Relaxed surfaces of Co3Be5 (Im-3m)

Miller indices refer to the conventional cell with roughly a = 5.1 Å. A slab's termination, or an adsorbate's site, needn't be the most stable one. Unless it was free, the lattice is the bulk crystal's, which may come from another functional.

A (110) slab (15 Be and 9 Co atoms), relaxed in r2SCAN with the first 12 atoms held:
24
Lattice="4.4199 0 0 -1.4733 4.1671 0 0 0 23.0421" pbc="T T F"
Co 0 0 5.766
Be 2.21 0 5.816
Be -0.737 2.084 5.816
Be 1.473 2.084 5.812
Be 0.74 1.046 7.559
Co 2.953 1.037 7.575
Co -0.006 3.13 7.575
Be 2.207 3.121 7.559
Be 0 0 9.369
Be 2.21 0 9.369
Be -0.737 2.084 9.369
Co 1.473 2.084 9.369
Co 2.973 1.023 11.149
Co -0.027 3.144 11.149
Be 0.756 1.07 11.211
Be 2.19 3.097 11.211
Be 2.21 0 12.924
Be -0.737 2.084 12.924
Co 0 0 13.009
Be 1.473 2.084 13.102
Co 2.824 1.128 14.685
Co 0.122 3.039 14.685
Be 0.654 0.924 14.87
Be 2.293 3.243 14.87

A (110) slab with O added as an adsorbate (45 Be, 27 Co and 1 O atoms), relaxed in r2SCAN with the first 36 atoms held:
73
Lattice="-5.8932 4.1671 0 -1.4733 -8.3342 0 0 0 23.0421" pbc="T T F"
Be -2.21 -6.251 5.816
Be -5.157 -4.167 5.816
Co -2.947 -4.167 5.766
Be -0.737 -4.167 5.816
Be -5.893 -2.084 5.812
Be -3.683 -2.084 5.816
Be -1.473 -2.084 5.812
Co -4.42 0 5.766
Be -2.21 0 5.816
Co 0 0 5.766
Be -5.157 2.084 5.816
Be -2.947 2.084 5.812
Be -3.686 -5.213 7.559
Co -1.48 -5.204 7.575
Be -6.627 -3.121 7.559
Co -4.414 -3.13 7.575
Be -2.207 -3.121 7.559
Be -5.16 -1.046 7.559
Co -2.953 -1.037 7.575
Be -0.74 -1.046 7.559
Co -5.887 1.037 7.575
Be -3.68 1.046 7.559
Co -1.467 1.037 7.575
Co -4.426 3.13 7.575
Be -2.21 -6.251 9.369
Be -5.157 -4.167 9.369
Be -2.947 -4.167 9.369
Be -0.737 -4.167 9.369
Co -5.893 -2.084 9.369
Be -3.683 -2.084 9.369
Co -1.473 -2.084 9.369
Be -4.42 0 9.369
Be -2.21 0 9.369
Be 0 0 9.369
Be -5.157 2.084 9.369
Co -2.947 2.084 9.369
Co -1.489 -5.198 11.146
Co -4.404 -3.136 11.146
Be -3.695 -5.225 11.2
Be -6.623 -3.116 11.188
Be -2.198 -3.109 11.2
Be -5.163 -1.051 11.188
Co -2.962 -1.031 11.16
Be -0.738 -1.043 11.224
Co -5.878 1.031 11.16
Be -3.682 1.043 11.224
Co -1.458 1.031 11.16
Co -4.435 3.136 11.16
Be -2.216 -6.229 12.928
Be -5.134 -4.166 12.928
Be -0.759 -4.169 12.928
Be -3.677 -2.105 12.928
Be -2.21 0 12.926
Be -5.157 2.084 12.926
Co -2.947 -4.167 12.99
Be -5.893 -2.084 12.982
Co -7.327 -4.111 13.05
Be -1.469 -2.077 13.078
Co -4.459 -0.056 13.05
Be -2.951 2.077 13.078
Co -1.385 -5.271 14.691
Co -4.508 -3.063 14.691
Co -2.792 -1.134 14.672
Co -1.628 1.134 14.672
Co -6.032 1.157 14.672
Co -4.281 3.01 14.672
Be -3.595 -5.084 14.827
Be -2.298 -3.25 14.827
Be -0.642 -0.908 14.869
Be -3.778 0.908 14.869
Be -6.716 -3.248 15.053
Be -5.07 -0.919 15.053
O -5.893 -2.084 15.691

A (110) slab with O added as an adsorbate (45 Be, 27 Co and 1 O atoms), relaxed in r2SCAN with the first 36 atoms held:
73
Lattice="-5.8932 4.1671 0 -1.4733 -8.3342 0 0 0 23.0421" pbc="T T F"
Be -3.601 -5.093 5.689
Be -6.712 -3.241 5.689
Be -2.292 -3.241 5.689
Be -5.075 -0.926 5.689
Be -0.655 -0.926 5.689
Be -3.765 0.926 5.689
Co -1.352 -5.295 5.859
Co -4.542 -3.039 5.859
Co -2.825 -1.128 5.859
Co -6.015 1.128 5.859
Co -1.595 1.128 5.859
Co -4.298 3.039 5.859
Co -2.947 -4.167 7.545
Be -5.893 -2.084 7.474
Be -1.473 -2.084 7.474
Co -4.42 0 7.545
Co 0 0 7.545
Be -2.947 2.084 7.474
Be -2.21 -6.251 7.604
Be -5.157 -4.167 7.604
Be -0.737 -4.167 7.604
Be -3.683 -2.084 7.604
Be -2.21 0 7.604
Be -5.157 2.084 7.604
Be -3.683 -5.209 9.369
Co -1.473 -5.209 9.369
Be -6.63 -3.125 9.369
Co -4.42 -3.125 9.369
Be -2.21 -3.125 9.369
Be -5.157 -1.042 9.369
Co -2.947 -1.042 9.369
Be -0.737 -1.042 9.369
Co -5.893 1.042 9.369
Be -3.683 1.042 9.369
Co -1.473 1.042 9.369
Co -4.42 3.125 9.369
Be -2.213 -6.245 11.166
Be -5.161 -4.163 11.156
Be -2.958 -4.178 11.177
Co -5.901 -2.085 11.178
Be -3.694 -2.091 11.184
Co -1.475 -2.076 11.178
Be -6.626 0.013 11.184
Be -4.414 0.015 11.177
Be -2.216 0.001 11.166
Be -0.006 0.004 11.179
Be -5.162 2.086 11.156
Co -2.947 2.084 11.189
Be -2.224 -3.116 12.947
Be -5.17 -1.032 12.947
Co -1.453 1.028 12.95
Co -4.466 3.158 12.91
Be -3.712 -5.228 13.029
Co -1.484 -5.192 12.971
Be -6.648 -3.102 12.986
Co -4.442 -3.141 12.99
Co -2.966 -1.037 12.971
Be -0.765 -1.032 12.986
Co -5.886 1.068 12.99
Be -3.675 1.075 13.029
Be -2.255 -6.27 14.71
Be -1.561 -2.079 14.696
Be -5.927 -2.002 14.696
Be -2.207 0.049 14.71
Co -2.898 -4.13 14.759
Be -3.724 -2.108 14.752
Co -4.438 -0.058 14.759
Be -6.62 0.046 14.752
Co -5.873 4.153 14.78
Be -5.107 -4.049 14.881
Be -5.251 1.997 14.881
Be -3.112 2.201 14.923
O -4.357 3.081 15.603

A (100) slab (20 Be and 12 Co atoms), relaxed in r2SCAN with the first 16 atoms held:
32
Lattice="5.1036 0 0 0 5.1036 0 0 0 22.9514" pbc="T T F"
Be 0 0 5.777
Co 2.552 0 5.786
Co 0 2.552 5.786
Co 2.552 2.552 5.851
Be 1.269 1.269 7.037
Be 3.834 1.269 7.037
Be 1.269 3.834 7.037
Be 3.834 3.834 7.037
Co 0 0 8.312
Co 2.552 0 8.312
Co 0 2.552 8.312
Be 2.552 2.552 8.312
Be 1.276 1.276 9.588
Be 3.828 1.276 9.588
Be 1.276 3.828 9.588
Be 3.828 3.828 9.588
Co 2.552 2.552 10.835
Be 0 0 10.868
Co 2.552 0 10.87
Co 0 2.552 10.87
Be 1.303 1.303 12.121
Be 3.801 1.303 12.121
Be 1.303 3.801 12.121
Be 3.801 3.801 12.121
Co 0 0 13.304
Be 2.552 2.552 13.421
Co 2.552 0 13.463
Co 0 2.552 13.463
Be 1.212 1.212 14.537
Be 3.891 1.212 14.537
Be 1.212 3.891 14.537
Be 3.891 3.891 14.537

A (100) slab with O added as an adsorbate (40 Be, 24 Co and 1 O atoms), relaxed in r2SCAN with the first 32 atoms held:
65
Lattice="5.1036 5.1036 0 -5.1036 5.1036 0 0 0 22.9514" pbc="T T F"
Be -1.223 1.223 5.897
Be 1.223 1.223 5.897
Be -3.881 3.881 5.897
Be -1.223 3.881 5.897
Be 1.223 3.881 5.897
Be 3.881 3.881 5.897
Be -1.223 6.326 5.897
Be 1.223 6.326 5.897
Co 0 2.552 6.978
Co -2.552 5.104 6.978
Co 2.552 5.104 6.978
Co 0 7.655 6.978
Co 0 0 7.102
Be -2.552 2.552 7.051
Be 2.552 2.552 7.051
Co 0 5.104 7.102
Be -1.276 1.276 8.312
Be 1.276 1.276 8.312
Be -3.828 3.828 8.312
Be -1.276 3.828 8.312
Be 1.276 3.828 8.312
Be 3.828 3.828 8.312
Be -1.276 6.38 8.312
Be 1.276 6.38 8.312
Be 0 0 9.588
Co -2.552 2.552 9.588
Co 0 2.552 9.588
Co 2.552 2.552 9.588
Co -2.552 5.104 9.588
Be 0 5.104 9.588
Co 2.552 5.104 9.588
Co 0 7.655 9.588
Be 1.296 1.296 10.852
Be -1.303 3.801 10.876
Be 1.301 3.806 10.857
Be 3.818 3.818 10.865
Be -1.298 6.404 10.857
Be 1.292 6.396 10.853
Be 3.812 6.392 10.872
Be 1.289 8.915 10.872
Co 0 5.103 12.046
Co 0.013 0.013 12.109
Co 0.023 2.547 12.145
Co -2.557 5.126 12.145
Co 2.55 5.092 12.132
Co -0.011 7.653 12.132
Be 2.562 2.562 12.229
Be 2.522 7.626 12.19
Be -1.259 3.844 13.315
Be 1.254 1.254 13.42
Be 1.243 3.873 13.414
Be 3.892 3.892 13.448
Be -1.231 6.346 13.414
Be 1.214 6.318 13.394
Be 3.835 6.356 13.388
Be 1.252 8.939 13.388
Co 2.522 7.626 14.538
Co 2.544 2.544 14.619
Co -0.096 2.707 14.726
Co -2.397 5.008 14.726
Be -0.048 5.056 14.697
Co 2.55 5.103 14.662
Co 0 7.654 14.662
Be 0.051 0.051 14.775
O 1.172 1.172 15.107

A (100) slab with O added as an adsorbate (40 Be, 24 Co and 1 O atoms), relaxed in r2SCAN with the first 32 atoms held:
65
Lattice="5.1036 5.1036 0 -5.1036 5.1036 0 0 0 22.9514" pbc="T T F"
Be 0 0 5.777
Co 0 2.552 5.786
Co -2.552 5.104 5.786
Be 0 5.104 5.777
Co 2.552 5.104 5.786
Co 0 7.655 5.786
Co -2.552 2.552 5.851
Co 2.552 2.552 5.851
Be -1.269 1.269 7.037
Be 1.269 1.269 7.037
Be -3.834 3.834 7.037
Be -1.269 3.834 7.037
Be 1.269 3.834 7.037
Be 3.834 3.834 7.037
Be -1.269 6.373 7.037
Be 1.269 6.373 7.037
Co 0 0 8.312
Be -2.552 2.552 8.312
Co 0 2.552 8.312
Be 2.552 2.552 8.312
Co -2.552 5.104 8.312
Co 0 5.104 8.312
Co 2.552 5.104 8.312
Co 0 7.655 8.312
Be -1.276 1.276 9.588
Be 1.276 1.276 9.588
Be -3.828 3.828 9.588
Be -1.276 3.828 9.588
Be 1.276 3.828 9.588
Be 3.828 3.828 9.588
Be -1.276 6.38 9.588
Be 1.276 6.38 9.588
Co -2.552 2.552 10.79
Co 2.552 2.552 10.79
Be 0 0 10.894
Co 0 2.565 10.879
Co -2.538 5.104 10.879
Be 0 5.104 10.901
Co 2.538 5.104 10.879
Co 0 7.642 10.879
Be -1.353 1.353 12.111
Be 1.353 1.353 12.111
Be -3.751 3.751 12.111
Be 3.751 3.751 12.111
Be -1.341 3.763 12.152
Be 1.341 3.763 12.152
Be -1.341 6.444 12.152
Be 1.341 6.444 12.152
Co 0 0 13.076
Co 0 5.104 13.26
Co 0 2.532 13.473
Co -2.571 5.104 13.473
Co 2.571 5.104 13.473
Co 0 7.675 13.473
Be -2.552 2.552 13.567
Be 2.552 2.552 13.567
Be -1.179 3.925 14.541
Be 1.179 3.925 14.541
Be -1.179 6.282 14.541
Be 1.179 6.282 14.541
Be -1.089 1.089 14.686
Be 1.089 1.089 14.686
Be -4.014 4.014 14.686
Be 4.014 4.014 14.686
O 0 0 15.412
